Relaxed structures from a DFT study of these cases:
- bis(cyclopentadienyl)dimethylhafnium adsorbed on a full inhibitor layer of butylphosphonic acid (bound by BuPO3H2 + OH* → PC4H10O3* + H2O; 3.4 per nm²) on amorphous SiO2 with 4.1 OH per nm²
- the reaction [C4H9O3P]H* + HfCp2Me2 → [C4H9O3P]Hf(C5H5)2Me* + CH4 (HfCp2Me2 = bis(cyclopentadienyl)dimethylhafnium) at a full inhibitor layer of butylphosphonic acid (bound by BuPO3H2 + OH* → PC4H10O3* + H2O; 3.4 per nm²) on amorphous SiO2 with 4.1 OH per nm²
- the reaction O-H* + HfCp2Me2 → O-Hf(C5H5)2Me* + CH4 (HfCp2Me2 = bis(cyclopentadienyl)dimethylhafnium) at a full inhibitor layer of butylphosphonic acid (bound by BuPO3H2 + OH* → PC4H10O3* + H2O; 3.4 per nm²) on amorphous SiO2 with 4.1 OH per nm²
- bis(cyclopentadienyl)dimethylhafnium adsorbed on a full inhibitor layer of butylphosphonic acid (bound by BuPO3H2 + OH* → PC4H10O3* + H2O; 3.4 per nm²), less one molecule per cell, on amorphous SiO2 with 4.1 OH per nm²
- the reaction [C4H9O3P]H* + HfCp2Me2 → [C4H9O3P]Hf(C5H5)2Me* + CH4 (HfCp2Me2 = bis(cyclopentadienyl)dimethylhafnium) at a full inhibitor layer of butylphosphonic acid (bound by BuPO3H2 + OH* → PC4H10O3* + H2O; 3.4 per nm²), less one molecule per cell, on amorphous SiO2 with 4.1 OH per nm²
- the reaction O-H* + HfCp2Me2 → O-Hf(C5H5)2Me* + CH4 (HfCp2Me2 = bis(cyclopentadienyl)dimethylhafnium) at a full inhibitor layer of butylphosphonic acid (bound by BuPO3H2 + OH* → PC4H10O3* + H2O; 3.4 per nm²), less one molecule per cell, on amorphous SiO2 with 4.1 OH per nm²

They can include metastable forms and reference structures, such as a clean host or a free molecule. Learned potentials proposed many of the starting structures, and made any amorphous part.

A slab (C32H73HfO70P5Si29), relaxed in r2SCAN+rVV10 with the first 34 atoms held:
210
Lattice="12.0481 0 0 -0.1842 12.0409 0 0 0 32.5" pbc="T T F"
H 6.495 8.504 6
H 1.397 2.37 6.221
H 5.891 4.253 6.189
H 11.44 11.547 6.236
O 0.269 11.591 6.618
O 0.771 2.226 6.933
O 8.161 3.645 7.092
H 10.633 4.226 7.212
Si 6.606 3.958 7.436
Si 6.571 8.685 7.449
Si 0.771 0.764 7.654
O 7.192 10.182 7.744
H 2.94 4.14 7.884
Si 9.444 3.98 8.027
O 5.941 2.668 8.148
O 7.549 7.546 8.092
O 5.076 8.57 8.086
O 2.237 0.405 8.21
O 6.488 5.182 8.481
O 9.145 0.083 8.704
O 11.695 0.874 8.784
O 9.067 5.368 8.81
O 3.884 10.753 8.875
O 9.703 2.679 8.951
Si 7.654 6.183 8.968
Si 7.948 10.878 9.001
Si 3.326 0.06 9.347
Si 10.2 1.178 9.301
Si 4.285 9.267 9.312
O 8.806 9.659 9.647
O 2.968 8.441 9.835
O 6.863 11.426 10.101
O 5.329 9.28 10.562
O 2.308 11.819 10.685
Si 2.999 4.302 9.33
O 2.995 5.896 9.474
O 4.471 1.165 9.662
Si 5.353 2.522 9.662
O 4.368 3.75 9.986
O 1.787 3.605 10.151
O 7.302 6.469 10.511
Si 2.845 7.029 10.585
O 6.51 2.652 10.808
O 10.312 1.088 10.901
Si 9.19 9.481 11.217
O 1.402 6.815 11.299
O 11.712 3.262 11.53
O 10.669 10.031 11.472
O 4.129 7.039 11.585
Si 1.276 3.318 11.665
O 9.014 7.969 11.741
Si 7.097 11.48 11.714
O 9.024 3.166 11.786
Si 10.439 2.351 11.922
Si 4.988 8.389 11.919
Si 7.585 2.447 12.003
Si 7.686 7.06 11.955
Si 1.996 0.31 12.122
O 7.899 0.872 12.065
O 8.172 10.363 12.101
O 1.973 1.942 12.209
O 0.3 11.866 12.294
O 6.422 7.932 12.529
O 1.642 4.583 12.645
Si 1.121 6.123 12.744
Si 11.435 10.634 12.756
O 5.867 11.279 12.756
O 4.003 9.249 12.877
O 8.07 5.867 12.961
O 0.322 9.4 13.224
O 11.628 6.169 13.292
O 2.712 11.608 13.254
O 10.749 1.794 13.386
O 7.041 2.816 13.505
H 5.58 4.341 13.496
O 5.301 5.24 13.736
O 1.868 7.156 13.77
Si 3.342 10.278 13.944
O 10.43 11.236 13.887
Si 1.1 8.501 14.317
Si 5.898 11.349 14.398
Si 10.291 0.693 14.47
Si 8.487 5.576 14.493
O 8.737 1.002 14.744
O 9.203 4.155 14.66
H 4.307 7.4 14.658
Si 7.398 1.897 14.844
Si 11.219 6.543 14.835
O 6.191 0.817 14.908
O 2.265 9.476 14.869
O 7.114 10.423 14.949
O 4.507 10.751 14.945
O 9.598 6.727 14.951
P 5.564 5.518 15.278
O -0.08 7.931 15.288
O 7.139 5.762 15.405
H 9.537 3.995 15.603
C 4.766 7.093 15.6
O 11.199 1.001 15.77
O 11.778 5.373 15.803
H 8.698 8.098 15.78
H 5.536 7.824 15.853
O 5.076 4.431 16.142
O 7.384 2.765 16.198
O 7.923 8.458 16.248
P 7.785 10.024 16.338
H 11.755 10.499 16.254
H 1.257 11.358 16.288
H 3.033 6.144 16.473
O 9.081 10.72 16.521
C 3.701 6.982 16.7
H 3.092 7.891 16.676
C 0.379 11.092 16.884
H 4.98 3.015 17.037
O 10.073 4.045 17.092
P 11.738 0.582 17.2
P 11.314 4.853 17.256
H 5.638 9.791 17.302
O 5.328 2.25 17.557
C 6.579 10.254 17.619
H 9.648 11.746 17.631
P 6.891 2.399 17.691
H 10.352 6.962 17.667
H 6.423 11.335 17.713
O 0.541 1.643 17.782
H 0.484 3.088 17.791
O 0.495 4.127 17.828
H 1.208 9.335 17.775
H 7.043 4.75 17.949
O 10.496 0.292 18.096
H 5.039 6.025 18.088
C 4.273 6.805 18.103
H 0.004 6.923 18.123
C 0.785 10.288 18.119
O 7.512 1.176 18.225
C 11.11 6.368 18.193
H 4.774 7.731 18.41
H 2.691 11.229 18.447
C 7.228 3.897 18.608
H -0.115 10.028 18.687
H 8.298 3.891 18.832
H 2.765 5.451 18.866
H 7.184 8.594 18.865
C 7.06 9.679 18.955
C 1.791 10.987 19.026
C 3.195 6.426 19.108
H 2.378 7.153 19.104
H 8.045 10.091 19.201
H 1.384 11.948 19.353
H 10.328 2.237 19.532
H 5.32 3.996 19.622
C 10.694 6.176 19.649
H 9.806 5.539 19.696
H 9.607 8.029 19.792
H 5.087 9.674 19.81
C 6.384 3.998 19.879
H 2.611 9.192 19.934
H 6.448 6.133 20.093
H 3.591 6.385 20.125
C 6.097 9.994 20.092
H 8.742 0.488 20.213
H 11.479 5.638 20.188
C 2.156 10.139 20.235
H 6.051 11.08 20.225
C 10.403 7.506 20.337
H 11.289 8.15 20.272
H 10.78 11.048 20.371
C 10.563 2.739 20.459
H 0.734 2.765 20.459
H 6.541 3.106 20.499
C 6.715 5.249 20.684
H 7.798 5.3 20.833
H 1.27 9.908 20.833
C 11.856 3.024 20.948
H 2.861 10.657 20.887
C 9.135 0.026 21.109
C 10.119 11.277 21.193
H 8.553 3.124 21.344
H 6.534 8.229 21.265
C 9.626 3.214 21.415
C 6.515 9.315 21.387
H 1.274 0.35 21.565
H 7.515 9.635 21.689
C 10.002 7.329 21.794
H 4.926 5.233 21.912
H 9.132 6.674 21.883
C 6.011 5.283 22.032
C 11.721 3.671 22.198
H 5.829 9.549 22.203
H 9.748 8.285 22.252
C 8.597 0.137 22.412
H 10.812 6.873 22.368
C 0.899 0.674 22.541
Hf 10.802 1.325 22.49
C 10.344 3.799 22.482
C 10.287 10.876 22.543
H 6.311 4.432 22.648
H 6.245 6.193 22.586
H 7.71 0.69 22.688
H 0.481 3.977 22.845
H 1.541 1.499 22.868
H 11.096 10.275 22.928
H 0.867 11.881 23.233
C 9.229 11.428 23.295
H 9.918 4.232 23.374
H 9.078 11.319 24.357
C 10.629 1.755 24.684
H 9.616 2.01 25.016
H 11.28 2.585 24.977
H 10.937 0.876 25.262

A slab (C32H73HfO70P5Si29), relaxed in r2SCAN+rVV10 with the first 34 atoms held:
210
Lattice="12.0481 0 0 -0.1842 12.0409 0 0 0 32.5" pbc="T T F"
H 6.495 8.504 6
H 1.397 2.37 6.221
H 5.891 4.253 6.189
H 11.44 11.547 6.236
O 0.269 11.591 6.618
O 0.771 2.226 6.933
O 8.161 3.645 7.092
H 10.633 4.226 7.212
Si 6.606 3.958 7.436
Si 6.571 8.685 7.449
Si 0.771 0.764 7.654
O 7.192 10.182 7.744
H 2.94 4.14 7.884
Si 9.444 3.98 8.027
O 5.941 2.668 8.148
O 7.549 7.546 8.092
O 5.076 8.57 8.086
O 2.237 0.405 8.21
O 6.488 5.182 8.481
O 9.145 0.083 8.704
O 11.695 0.874 8.784
O 9.067 5.368 8.81
O 3.884 10.753 8.875
O 9.703 2.679 8.951
Si 7.654 6.183 8.968
Si 7.948 10.878 9.001
Si 3.326 0.06 9.347
Si 10.2 1.178 9.301
Si 4.285 9.267 9.312
O 8.806 9.659 9.647
O 2.968 8.441 9.835
O 6.863 11.426 10.101
O 5.329 9.28 10.562
O 2.308 11.819 10.685
Si 3.003 4.305 9.333
O 3.003 5.899 9.477
O 4.472 1.164 9.662
Si 5.356 2.519 9.665
O 4.372 3.747 9.987
O 1.79 3.618 10.159
O 7.301 6.466 10.512
Si 2.845 7.03 10.588
O 6.511 2.638 10.817
O 10.312 1.082 10.901
Si 9.194 9.472 11.211
O 1.402 6.819 11.3
O 10.68 10.013 11.44
O 11.706 3.258 11.524
O 4.127 7.042 11.592
Si 1.269 3.326 11.669
O 9.015 7.962 11.738
Si 7.104 11.473 11.713
O 9.028 3.156 11.79
Si 10.443 2.341 11.926
Si 4.988 8.392 11.921
Si 7.592 2.435 12.01
Si 7.685 7.057 11.956
Si 1.992 0.316 12.119
O 7.911 0.861 12.078
O 8.177 10.354 12.096
O 1.966 1.948 12.208
O 0.295 11.866 12.285
O 6.421 7.93 12.529
O 1.61 4.593 12.654
Si 1.1 6.137 12.745
Si 11.437 10.622 12.725
O 5.871 11.278 12.753
O 4.002 9.258 12.873
O 8.069 5.866 12.965
O 0.337 9.399 13.195
O 11.602 6.22 13.276
O 2.71 11.619 13.251
O 10.762 1.781 13.39
O 7.063 2.799 13.519
H 5.654 4.282 13.523
O 5.331 5.175 13.733
O 1.854 7.16 13.778
O 10.4 11.204 13.836
Si 3.341 10.289 13.937
Si 1.095 8.514 14.311
Si 5.907 11.339 14.393
Si 10.32 0.654 14.457
Si 8.493 5.585 14.498
H 4.231 7.308 14.579
O 9.226 4.175 14.656
O 8.787 1.008 14.791
Si 11.199 6.585 14.827
O 6.234 0.798 14.923
Si 7.433 1.886 14.861
O 2.26 9.491 14.862
O 7.112 10.39 14.937
O 4.507 10.762 14.937
O 9.58 6.757 14.957
P 5.567 5.512 15.267
O -0.099 7.972 15.282
O 7.142 5.762 15.409
C 4.756 7.093 15.512
H 9.625 3.963 15.566
O 11.318 0.84 15.716
H 5.522 7.858 15.656
O 11.797 5.422 15.761
H 8.628 8.096 15.895
O 7.395 2.776 16.2
O 5.072 4.46 16.169
O 7.849 8.469 16.347
P 7.731 10.041 16.366
H 1.118 10.953 16.41
H 3.054 6.234 16.526
H 3.173 7.988 16.643
H 11.559 10.229 16.59
O 9.029 10.725 16.563
C 3.755 7.061 16.676
O 10.32 3.786 16.964
H 5.013 3.077 17.084
P 11.558 4.603 17.118
C 0.254 10.871 17.074
P 11.759 0.457 17.186
H 5.552 9.844 17.248
O 0.843 3.856 17.29
H 0.767 2.831 17.473
O 5.364 2.32 17.615
H 9.6 6.575 17.553
C 6.465 10.355 17.572
H 6.281 11.435 17.559
H 9.581 11.848 17.631
O 0.667 1.448 17.731
P 6.93 2.439 17.708
H 7.045 4.787 17.927
O 10.464 0.383 18.05
H 5.043 6.052 18.07
H 0.197 6.601 18.142
C 4.397 6.934 18.052
O 7.542 1.214 18.248
H 5.041 7.801 18.237
H 0.841 9.215 18.306
C 11.477 5.858 18.392
C 0.671 10.291 18.434
C 10.092 6.497 18.529
H 10.59 8.587 18.495
H 2.79 10.675 18.451
C 7.324 3.953 18.578
H 8.412 3.976 18.681
H 2.767 5.898 19.032
H 7.06 8.846 18.994
C 6.873 9.925 18.981
H 1.823 12.014 19.025
H 9.47 5.821 19.118
H 2.657 7.66 19.122
H 11.88 10.372 19.132
C 1.911 10.926 19.058
C 3.351 6.815 19.152
C 10.117 7.875 19.181
H 11.785 5.388 19.33
H 9.086 8.216 19.302
H 7.811 10.419 19.26
H 10.274 2.304 19.421
H 4.847 9.833 19.691
H 5.537 3.877 19.789
C 6.609 4.057 19.927
H 6.36 6.193 19.966
C 5.804 10.263 20.011
H 5.666 11.349 20.034
H 0.789 2.135 20.15
H 3.808 6.799 20.143
C 10.74 2.858 20.222
H 10.454 11.647 20.31
H 11.882 7.668 20.446
H 8.394 1.024 20.489
C 10.818 7.903 20.532
C 2.108 10.47 20.497
C 0.045 2.764 20.615
H 6.963 3.261 20.593
C 6.793 5.414 20.604
H 2.231 9.387 20.568
H 7.858 5.657 20.684
H 2.985 10.936 20.948
H 10.729 8.886 20.996
C 10.1 3.766 21.099
H 9.051 4.017 21.096
H 1.24 10.742 21.106
H 10.375 7.17 21.212
C 9.906 11.825 21.223
C 8.902 0.554 21.321
H 6.275 8.651 21.375
C 6.171 9.739 21.392
C 0.248 3.638 21.711
H 7.12 10.162 21.73
H 5.086 5.221 21.927
C 11.067 4.262 22.007
C 6.153 5.45 21.985
H 5.41 9.99 22.132
H 1.177 3.779 22.241
Hf 10.711 1.817 22.51
H 6.262 6.428 22.456
C 10.232 11.354 22.517
H 6.612 4.71 22.645
C 8.515 0.574 22.678
H 1.27 0.659 22.722
H 10.885 4.966 22.804
H 11.09 10.753 22.778
H 7.665 1.097 23.091
C 0.584 1.127 23.438
C 9.267 11.851 23.416
H 1.122 1.974 23.877
H 8.985 3.429 24.123
H 0.409 0.401 24.237
C 9.876 2.824 24.332
H 9.261 11.704 24.485
H 10.622 3.507 24.756
H 9.6 2.113 25.115

A slab (C32H73HfO70P5Si29), relaxed in r2SCAN+rVV10 with the first 34 atoms held:
210
Lattice="12.0481 0 0 -0.1842 12.0409 0 0 0 32.5" pbc="T T F"
H 6.495 8.504 6
H 1.397 2.37 6.221
H 5.891 4.253 6.189
H 11.44 11.547 6.236
O 0.269 11.591 6.618
O 0.771 2.226 6.933
O 8.161 3.645 7.092
H 10.633 4.226 7.212
Si 6.606 3.958 7.436
Si 6.571 8.685 7.449
Si 0.771 0.764 7.654
O 7.192 10.182 7.744
H 2.94 4.14 7.884
Si 9.444 3.98 8.027
O 5.941 2.668 8.148
O 7.549 7.546 8.092
O 5.076 8.57 8.086
O 2.237 0.405 8.21
O 6.488 5.182 8.481
O 9.145 0.083 8.704
O 11.695 0.874 8.784
O 9.067 5.368 8.81
O 3.884 10.753 8.875
O 9.703 2.679 8.951
Si 7.654 6.183 8.968
Si 7.948 10.878 9.001
Si 3.326 0.06 9.347
Si 10.2 1.178 9.301
Si 4.285 9.267 9.312
O 8.806 9.659 9.647
O 2.968 8.441 9.835
O 6.863 11.426 10.101
O 5.329 9.28 10.562
O 2.308 11.819 10.685
Si 3.001 4.296 9.329
O 2.993 5.891 9.464
O 4.469 1.166 9.661
Si 5.358 2.52 9.665
O 4.37 3.748 9.989
O 1.79 3.595 10.151
O 7.303 6.473 10.509
Si 2.851 7.025 10.572
O 6.518 2.645 10.802
O 10.321 1.092 10.902
Si 9.195 9.479 11.218
O 1.407 6.812 11.285
O 11.72 3.26 11.549
O 10.675 10.027 11.481
O 4.143 7.026 11.566
Si 1.285 3.308 11.667
O 9.026 7.962 11.741
Si 7.101 11.483 11.716
O 9.026 3.169 11.782
Si 10.437 2.352 11.928
Si 4.992 8.383 11.919
Si 7.583 2.452 12.011
Si 7.686 7.068 11.951
Si 2.003 0.3 12.129
O 7.906 0.874 12.063
O 8.176 10.362 12.099
O 1.984 1.935 12.216
O 0.303 11.865 12.305
O 6.44 7.965 12.511
O 1.672 4.583 12.636
Si 1.125 6.119 12.725
Si 11.435 10.635 12.767
O 5.873 11.282 12.763
O 4.004 9.229 12.883
O 8.017 5.868 12.967
O 0.325 9.404 13.246
O 11.63 6.154 13.259
O 2.714 11.585 13.258
O 10.738 1.794 13.393
O 7.044 2.81 13.505
H 4.529 5.192 13.75
O 1.87 7.145 13.756
O 10.422 11.241 13.89
O 5.081 5.926 14.045
Si 3.349 10.257 13.951
Si 1.107 8.485 14.32
Si 5.903 11.354 14.405
Si 10.277 0.696 14.481
Si 8.465 5.578 14.487
O 9.173 4.156 14.653
O 8.73 1.021 14.77
Si 7.384 1.914 14.844
Si 11.215 6.52 14.801
O 6.185 0.819 14.925
O 9.6 6.725 14.907
O 2.281 9.446 14.882
O 4.517 10.737 14.948
O 7.124 10.432 14.959
O -0.077 7.898 15.278
O 7.159 5.798 15.448
P 5.577 5.743 15.546
H 9.51 3.983 15.591
H 5.167 8.055 15.639
H 8.786 8.143 15.708
O 11.199 1.01 15.774
O 11.752 5.326 15.751
O 5.022 4.52 16.149
H 1.19 11.321 16.149
O 7.349 2.793 16.197
O 8.034 8.492 16.223
P 7.845 10.051 16.325
H 11.692 10.465 16.286
C 5.143 7.259 16.391
O 9.123 10.785 16.481
H 3.078 6.578 16.567
C 0.374 11.072 16.834
H 4.964 3.086 17.064
O 10.07 3.993 17.07
C 3.799 7.181 17.132
H 5.952 7.473 17.094
P 11.766 0.571 17.184
P 11.307 4.811 17.212
H 3.379 8.191 17.201
H 5.729 9.799 17.374
O 5.306 2.317 17.581
H 9.679 11.773 17.646
P 6.875 2.424 17.69
H 0.505 3.051 17.742
H 10.282 6.879 17.663
H 1.235 9.318 17.701
C 6.689 10.242 17.658
O 0.6 1.617 17.752
O 0.499 4.092 17.767
H 6.55 11.323 17.791
H 6.996 4.772 18.01
H -0.037 6.925 18.006
C 0.904 10.306 18.046
O 10.543 0.295 18.114
C 11.102 6.329 18.144
H 2.874 11.172 18.07
O 7.479 1.189 18.214
H 4.531 5.663 18.461
C 3.972 6.602 18.535
C 7.251 3.903 18.626
H 2.077 5.576 18.742
H 0.079 10.119 18.744
H 8.334 3.921 18.774
H 7.364 8.542 18.82
C 2.05 10.999 18.775
C 7.236 9.624 18.95
H 4.596 7.293 19.118
H 1.727 11.99 19.102
H 8.231 10.033 19.16
C 2.655 6.347 19.253
H 2.046 7.255 19.304
H 10.317 2.305 19.536
C 10.8 6.137 19.628
H 2.978 9.241 19.647
H 9.94 5.47 19.745
H 5.416 3.874 19.772
H 9.662 7.954 19.845
H 5.32 9.53 19.911
C 6.493 3.948 19.954
C 2.54 10.19 19.966
H 11.641 5.631 20.11
H 6.485 6.084 20.127
C 6.329 9.888 20.144
H 8.839 0.482 20.172
H 11.371 8.132 20.205
H 0.797 2.694 20.314
H 2.824 6.011 20.278
C 10.512 7.46 20.332
H 6.248 10.97 20.295
H 10.772 10.9 20.432
C 10.632 2.769 20.459
H 3.294 10.736 20.535
H 6.753 3.069 20.557
C 6.789 5.223 20.734
H 1.717 9.962 20.651
C 11.966 2.985 20.868
H 7.871 5.318 20.875
C 9.195 0.04 21.093
H 1.236 0.248 21.238
C 10.117 11.215 21.231
H 6.918 8.131 21.266
C 6.846 9.214 21.406
H 8.703 3.232 21.482
C 9.782 3.264 21.485
H 7.839 9.585 21.667
C 10.22 7.269 21.813
H 5.001 5.187 21.962
H 9.385 6.579 21.958
C 11.943 3.605 22.138
C 6.085 5.262 22.083
C 0.973 0.524 22.264
H 11.084 6.844 22.329
H 9.959 8.213 22.29
H 6.186 9.399 22.257
C 8.648 0.247 22.382
Hf 10.925 1.292 22.43
C 10.595 3.788 22.516
H 7.793 0.866 22.616
H 1.695 1.285 22.579
H 6.299 6.186 22.622
C 10.242 10.871 22.601
H 0.759 3.855 22.735
H 6.404 4.427 22.713
H 0.948 11.677 22.885
H 11.01 10.245 23.029
C 9.215 11.528 23.311
H 10.249 4.217 23.443
H 9.047 11.48 24.375
C 10.957 1.667 24.639
H 11.682 2.443 24.902
H 9.991 1.976 25.056
H 11.247 0.75 25.166

A slab (C20H57O70P5Si29), relaxed in r2SCAN+rVV10 with the first 34 atoms held:
181
Lattice="12.0481 0 0 -0.1842 12.0409 0 0 0 30" pbc="T T F"
H 6.495 8.504 6
H 1.397 2.37 6.221
H 5.891 4.253 6.189
H 11.44 11.547 6.236
O 0.269 11.591 6.618
O 0.771 2.226 6.933
O 8.161 3.645 7.092
H 10.633 4.226 7.212
Si 6.606 3.958 7.436
Si 6.571 8.685 7.449
Si 0.771 0.764 7.654
O 7.192 10.182 7.744
H 2.94 4.14 7.884
Si 9.444 3.98 8.027
O 5.941 2.668 8.148
O 7.549 7.546 8.092
O 5.076 8.57 8.086
O 2.237 0.405 8.21
O 6.488 5.182 8.481
O 9.145 0.083 8.704
O 11.695 0.874 8.784
O 9.067 5.368 8.81
O 3.884 10.753 8.875
O 9.703 2.679 8.951
Si 7.654 6.183 8.968
Si 7.948 10.878 9.001
Si 3.326 0.06 9.346
Si 10.2 1.178 9.301
Si 4.285 9.267 9.312
O 8.806 9.659 9.647
O 2.968 8.441 9.835
O 6.863 11.426 10.101
O 5.329 9.28 10.562
O 2.308 11.819 10.685
Si 2.997 4.302 9.331
O 2.993 5.896 9.477
O 4.471 1.165 9.662
Si 5.352 2.523 9.661
O 4.367 3.749 9.985
O 1.785 3.607 10.153
O 7.306 6.467 10.514
Si 2.847 7.03 10.587
O 6.514 2.655 10.802
O 10.315 1.087 10.902
Si 9.195 9.482 11.215
O 1.407 6.819 11.309
O 11.714 3.261 11.541
O 10.676 10.028 11.464
O 4.132 7.038 11.587
Si 1.279 3.32 11.669
O 9.015 7.971 11.741
Si 7.099 11.477 11.713
O 9.029 3.161 11.791
Si 10.444 2.345 11.929
Si 4.986 8.392 11.921
Si 7.586 2.447 11.998
Si 7.686 7.064 11.958
Si 1.999 0.31 12.124
O 7.893 0.872 12.066
O 8.182 10.367 12.099
O 1.974 1.942 12.209
O 0.306 11.858 12.304
O 6.42 7.936 12.53
O 1.651 4.585 12.647
O 5.868 11.263 12.75
Si 1.133 6.125 12.753
Si 11.437 10.625 12.754
O 3.992 9.248 12.876
O 8.068 5.882 12.977
O 0.319 9.386 13.22
O 11.642 6.166 13.307
O 2.724 11.616 13.252
O 10.756 1.777 13.389
O 7.038 2.819 13.497
H 5.664 4.302 13.573
O 5.326 5.186 13.797
O 1.877 7.162 13.781
Si 3.342 10.283 13.944
O 10.422 11.217 13.883
Si 1.103 8.506 14.322
Si 5.905 11.337 14.39
Si 10.289 0.673 14.469
Si 8.501 5.59 14.504
H 4.276 7.348 14.635
O 8.74 1.007 14.738
O 9.213 4.164 14.653
Si 7.397 1.892 14.831
Si 11.234 6.544 14.847
O 6.193 0.81 14.89
O 2.254 9.498 14.873
O 7.125 10.414 14.941
O 4.516 10.741 14.942
O 9.616 6.736 14.961
P 5.591 5.536 15.323
O -0.07 7.935 15.3
O 7.168 5.77 15.438
H 9.536 4.008 15.599
C 4.815 7.134 15.561
H 5.604 7.882 15.671
O 11.207 0.952 15.767
O 11.798 5.379 15.823
H 8.736 8.167 15.813
O 7.366 2.77 16.179
O 5.093 4.508 16.252
O 7.975 8.511 16.314
P 7.771 10.076 16.364
H 0.97 11.096 16.549
H 3.079 6.383 16.596
O 9.014 10.841 16.595
C 3.84 7.156 16.745
H 3.321 8.121 16.727
H 11.388 10.435 16.762
H 4.998 3.074 17.077
O 10.044 4.107 17.099
H 5.612 9.668 17.219
C 0.107 11.064 17.223
P 11.648 0.674 17.26
P 11.302 4.884 17.274
O 5.322 2.273 17.56
H 10.49 7.083 17.598
C 6.47 10.255 17.562
H 6.19 11.313 17.56
O 0.574 1.692 17.719
P 6.89 2.337 17.661
H 9.596 0.209 17.78
H 0.47 3.099 17.813
O 0.446 4.148 17.901
H 7.198 4.652 18.042
O 10.363 0.704 18.146
O 7.464 1.052 18.092
H 5.003 6.011 18.149
C 4.482 6.97 18.115
C 11.124 6.415 18.192
H 0.068 6.876 18.236
H 5.239 7.745 18.272
H 0.618 9.428 18.51
H 2.64 10.811 18.489
C 0.513 10.516 18.596
C 7.324 3.758 18.659
H 8.391 3.665 18.875
H 7.185 8.79 18.984
C 6.893 9.847 18.973
H 1.947 0.154 19.102
H 2.739 6.191 19.137
C 1.81 11.105 19.144
C 3.439 7.027 19.223
H 2.862 7.955 19.166
H 7.772 10.427 19.269
H 11.746 10.684 19.308
H 9.531 5.823 19.51
C 10.525 6.272 19.589
H 9.872 8.319 19.638
H 4.845 9.628 19.597
H 5.429 3.958 19.672
C 6.487 3.854 19.934
C 5.768 10.083 19.974
H 5.576 11.159 20.036
H 11.135 5.588 20.188
H 6.87 5.95 20.206
H 3.897 6.982 20.213
C 10.427 7.628 20.283
H 11.433 8.05 20.384
H 6.571 2.925 20.508
H 2.139 9.564 20.648
C 2.083 10.654 20.572
C 6.913 5.03 20.805
H 3.024 11.061 20.944
H 7.962 4.901 21.092
H 1.286 10.989 21.24
H 6.237 8.433 21.296
C 6.088 9.515 21.349
H 8.729 7.2 21.561
C 9.759 7.552 21.648
H 5.005 5.341 21.786
H 7.003 9.955 21.754
C 6.053 5.183 22.051
H 9.736 8.529 22.133
H 5.282 9.705 22.059
H 10.29 6.864 22.309
H 6.103 4.286 22.672
H 6.376 6.029 22.661
